Relaxed structures: P21/c Ba2TiO4(10-1) on Fm-3m PbS(110)

1 cell of Ba2TiO4(10-1) on 3 of PbS(110), with [010] along [1-1-2]; the film is strained by −1.9% and −4.9% in the plane and +3.3% along its normal. The learned potential PET-MAD placed the film on the substrate, for up to three pairs of terminations. DFT then relaxed up to 6 Å on each side of the interface, with the rest of the substrate held and the rest of the film rigid, and the same atoms of each slab alone.

The interface (24 Ba, 48 O, 33 Pb, 33 S and 12 Ti atoms), relaxed in r2SCAN+rVV10:
150
Lattice="4.2033 5.9444 0 -8.4066 5.9444 0 0 0 56" pbc="T T F"
Pb 0.002 0.223 7.441
Pb -4.202 6.167 7.441
Pb 0.002 6.167 7.441
S -0.003 2.885 7.516
S -4.206 8.829 7.516
S -0.003 8.829 7.516
S -6.305 5.978 9.291
S -2.101 5.978 9.291
S 2.102 5.978 9.291
Pb -2.104 3.016 9.359
Pb 2.099 3.016 9.359
Pb -2.104 8.96 9.359
Pb -0.002 0.081 11.661
S 0.002 2.87 11.689
Pb -4.205 6.025 11.661
Pb -0.002 6.025 11.661
S -4.201 8.815 11.689
S 0.002 8.815 11.689
Pb -2.102 2.972 13.684
Pb 2.102 2.972 13.684
S -6.305 5.944 13.684
S -2.102 5.944 13.684
S 2.102 5.944 13.684
Pb -2.102 8.917 13.684
Pb 0 0 15.786
S -4.203 2.972 15.786
S 0 2.972 15.786
Pb -4.203 5.944 15.786
Pb 0 5.944 15.786
S -4.203 8.917 15.786
Pb -2.102 2.972 17.888
Pb 2.102 2.972 17.888
S -6.305 5.944 17.888
S -2.102 5.944 17.888
S 2.102 5.944 17.888
Pb -2.102 8.917 17.888
Pb 0 0 19.989
S -4.203 2.972 19.989
S 0 2.972 19.989
Pb -4.203 5.944 19.989
Pb 0 5.944 19.989
S -4.203 8.917 19.989
Pb -2.102 2.972 22.091
Pb 2.102 2.972 22.091
S -6.305 5.944 22.091
S -2.102 5.944 22.091
S 2.102 5.944 22.091
Pb -2.102 8.917 22.091
S -4.193 8.917 24.093
Pb -4.188 11.833 24.13
S -4.13 2.973 24.223
Pb -4.174 5.97 24.152
Pb -0.013 5.959 24.171
S 0.134 2.984 24.266
S -2.163 5.959 26.161
Pb -2.179 2.986 26.348
Pb -6.323 8.875 26.296
S -6.471 5.945 26.357
S 2.131 5.915 26.385
Pb -2.076 8.956 26.556
Pb 4.154 5.94 28.209
S -4.16 3.158 28.283
Pb -0.117 5.686 28.358
Pb -4.071 5.962 28.372
S 0.331 2.903 28.519
S -3.617 9.162 28.946
O -2.262 5.501 30.043
O 0.827 6.668 30.198
O -4.969 6.25 30.791
Ba -1.489 2.658 31.147
Ba -1.389 7.873 31.091
Ba -5.72 8.762 31.253
Ti -3.5 5.343 31.399
Ti 1.184 5.745 31.718
O -3.868 3.632 31.792
O 0.501 4.104 31.759
Ba -7.119 5.276 31.767
O 2.993 5.688 31.889
O -2.814 6.059 32.879
O 0.576 6.835 33.019
O -3.802 9.107 33.074
O -6.988 7.427 33.204
O -1.147 2.847 34.053
O -5.919 4.749 34.139
Ba -3.739 3.153 34.437
Ti 0.59 2.535 34.473
Ba -4.697 6.894 34.575
Ti -2.903 9.445 34.63
Ba -0.876 5.559 34.733
Ba 2.92 5.977 34.658
O 1.444 4.033 34.87
O -1.985 7.992 35.15
O -4.037 9.845 36.005
O 0.519 1.654 36.102
O 0.955 7.196 36.179
O -2.894 4.934 36.281
O -4.908 6.786 37.215
O 0.033 4.767 37.449
Ba -6.073 9.201 37.544
Ba -1.455 2.862 37.667
Ti -4.008 5.29 37.67
Ti 0.901 6.278 37.76
Ba -2.246 7.878 37.753
Ba -7.343 5.648 37.875
O -5.172 3.989 37.98
O 2.631 5.965 38.203
O -3.154 5.667 39.245
O 0.177 7.184 39.153
O -4.075 9.33 39.326
O 1.014 1.864 39.42
O -1.448 3.074 40.361
O -6.258 5.066 40.592
Ba -4.083 3.402 40.692
Ti 0.282 2.774 40.807
Ba -4.981 7.12 40.814
Ba 2.638 6.189 40.901
Ti -3.217 9.705 40.899
Ba -1.152 5.794 41.024
O 1.142 4.291 41.117
O -2.311 8.211 41.347
O -4.328 10.05 42.292
O 0.228 1.86 42.389
O 0.664 7.402 42.467
O -3.185 5.14 42.568
O -5.263 7.013 43.426
O -0.259 4.982 43.745
Ba 2.04 3.464 43.882
Ti -4.376 5.512 43.875
Ba -1.758 3.084 44.018
Ba -2.651 8.107 43.978
Ti 0.562 6.511 44.067
O -5.54 4.227 44.285
Ba -7.677 5.929 44.321
O 2.259 6.172 44.629
O -3.471 5.781 45.417
O -0.297 7.46 45.377
O -4.261 9.521 45.518
O 0.599 2.348 45.847
O -2.029 3.315 46.746
Ba -4.555 3.728 46.711
O -6.768 5.301 47.069
Ba -1.679 6.121 47.113
Ti -0.297 3.131 47.243
Ti -3.586 9.737 47.198
Ba 2.427 6.082 47.396
O -2.461 8.393 47.638
O 0.331 4.773 47.682
Ba -6.116 7.52 48.034
O -5.004 9.848 48.278
O -0.12 1.906 48.537

The strained slab of P21/c Ba2TiO4(10-1) alone (24 Ba, 48 O and 12 Ti atoms), relaxed in r2SCAN+rVV10:
84
Lattice="4.2033 5.9444 0 -8.4066 5.9444 0 0 0 32" pbc="T T F"
O 1.229 7.122 6.776
O -2.239 5.084 6.979
Ba -1.178 7.442 7.391
O -4.757 6.585 7.619
O 0.842 4.254 7.654
Ba -1.257 2.926 7.895
Ti -3.642 5.234 8.072
Ti 1.45 5.91 8.068
Ba -5.51 8.883 8.141
O -4.669 3.739 8.267
O 3.198 5.753 8.539
Ba -6.87 5.342 8.558
O 0.569 6.702 9.473
O -2.936 5.493 9.737
O -3.73 9.21 9.838
O -6.885 7.543 9.882
O -1.07 2.863 10.643
Ba -3.747 3.13 10.972
O -5.902 4.84 11.004
Ti 0.632 2.528 11.192
Ba 2.929 5.97 11.275
Ba -4.548 6.882 11.294
Ba -0.852 5.571 11.416
Ti -2.846 9.481 11.393
O 1.444 4.056 11.53
O -1.949 7.98 11.839
O -4.036 9.84 12.704
O 0.52 1.65 12.801
O 0.956 7.191 12.878
O -2.892 4.93 12.979
O -4.906 6.781 13.914
O 0.035 4.762 14.148
Ba -6.072 9.197 14.243
Ba -1.454 2.858 14.366
Ti -4.006 5.286 14.369
Ti 0.903 6.274 14.459
Ba -2.245 7.873 14.452
Ba -7.341 5.644 14.573
O -5.171 3.984 14.679
O 2.632 5.961 14.901
O -3.152 5.662 15.943
O 0.179 7.179 15.851
O -4.073 9.325 16.025
O 1.016 1.859 16.119
O -1.446 3.07 17.06
O -6.257 5.061 17.291
Ba -4.081 3.398 17.391
Ti 0.284 2.769 17.506
Ba -4.979 7.116 17.513
Ba 2.64 6.184 17.6
Ti -3.216 9.701 17.598
Ba -1.151 5.789 17.723
O 1.144 4.287 17.816
O -2.31 8.207 18.046
O -4.327 10.046 18.991
O 0.229 1.856 19.088
O 0.665 7.397 19.166
O -3.183 5.136 19.267
O -5.262 7.008 20.125
O -0.257 4.978 20.444
Ba 2.042 3.459 20.581
Ti -4.374 5.507 20.573
Ba -1.756 3.079 20.717
Ba -2.65 8.103 20.677
Ti 0.564 6.506 20.766
O -5.538 4.223 20.984
Ba -7.675 5.924 21.02
O 2.26 6.167 21.328
O -3.469 5.777 22.116
O -0.296 7.455 22.076
O -4.259 9.517 22.217
O 0.601 2.344 22.546
O -2.028 3.311 23.445
Ba -4.554 3.724 23.409
O -6.766 5.296 23.768
Ba -1.677 6.116 23.812
Ti -0.296 3.127 23.942
Ti -3.584 9.732 23.897
Ba 2.428 6.078 24.095
O -2.459 8.389 24.337
O 0.332 4.769 24.381
Ba -6.115 7.515 24.733
O -5.002 9.844 24.976
O -0.118 1.901 25.235
